Relaxed point defects in Ca8As2S5 (C2/m)

Each is one defect in a periodic cell, named by the atoms that it adds and removes. Nearby atoms may have rearranged, and its site needn't be the most stable one. Unless it was free, the lattice is the bulk crystal's, which may come from another functional.

One S vacancy (As12Ca48S29), relaxed in r2SCAN:
89
Lattice="6.7632 -6.1345 -0.1373 6.7632 6.1345 -0.1373 -2.4684 0 27.1822" pbc="T T T"
Ca 6.76 -2.045 -0.131
Ca 6.76 2.045 -0.131
As 8.558 -4.09 0.886
As 8.548 0 0.868
As 8.558 4.09 0.886
Ca 10.516 -2.037 1.371
Ca 10.516 2.037 1.371
Ca 3.769 0 1.512
Ca 7.072 -4.087 3.281
Ca 7.126 0 3.312
Ca 7.072 4.087 3.281
As 11.852 0 3.52
As 5.114 -2.037 3.645
As 5.114 2.037 3.645
Ca 10.292 -2.064 4.926
Ca 10.292 2.064 4.926
Ca 3.538 0 5.073
S 8.416 -4.1 5.731
S 8.416 4.1 5.731
Ca 6.552 -2.062 6.534
Ca 6.552 2.062 6.534
Ca -0.212 0 6.672
S 4.769 -4.089 7.523
S 4.789 0 7.519
S 4.769 4.089 7.523
Ca 9.691 0 8.26
Ca 2.927 -2.041 8.405
Ca 2.927 2.041 8.405
S 7.875 -2.041 9.108
S 7.875 2.041 9.108
S 1.108 0 9.261
Ca 6.065 -4.089 10.029
Ca 6.069 0 10.027
Ca 6.065 4.089 10.029
S 10.993 0 10.774
S 4.235 -2.044 10.919
S 4.235 2.044 10.919
Ca 9.172 -2.045 11.664
Ca 9.172 2.045 11.664
Ca 2.409 0 11.804
S 7.353 -4.089 12.557
S 7.355 0 12.557
S 7.353 4.089 12.557
Ca 12.291 0 13.31
Ca 5.528 -2.044 13.449
Ca 5.528 2.044 13.449
S 3.704 -4.09 14.335
S 3.704 0 14.337
S 3.704 4.09 14.335
Ca 8.648 0 15.095
Ca 1.884 -2.045 15.233
Ca 1.884 2.045 15.233
S 6.823 -2.045 15.976
S 6.823 2.045 15.976
S 0.06 0 16.112
Ca 4.991 -4.09 16.869
Ca 4.991 0 16.869
Ca 4.991 4.09 16.869
S 9.947 0 17.64
S 3.184 -2.045 17.777
S 3.184 2.045 17.777
Ca 8.129 -2.045 18.497
Ca 8.129 2.045 18.497
Ca 1.366 0 18.634
S 6.282 -4.09 19.375
S 6.282 0 19.374
S 6.282 4.09 19.375
Ca 11.259 0 20.228
Ca 4.497 -2.045 20.365
Ca 4.497 2.045 20.365
S 2.641 -4.089 21.178
S 2.641 0 21.179
S 2.641 4.089 21.178
Ca 7.521 0 21.83
Ca 0.757 -2.044 21.97
Ca 0.757 2.044 21.97
As 5.956 -2.045 23.262
As 5.956 2.045 23.262
As -0.81 0 23.406
Ca 3.987 -4.088 23.631
Ca 3.99 0 23.633
Ca 3.987 4.088 23.631
Ca 7.303 0 25.398
Ca 0.54 -2.048 25.542
Ca 0.54 2.048 25.542
As 2.507 -4.091 26.028
As 2.502 0 26.025
As 2.507 4.091 26.028
Ca -2.458 0 27.176
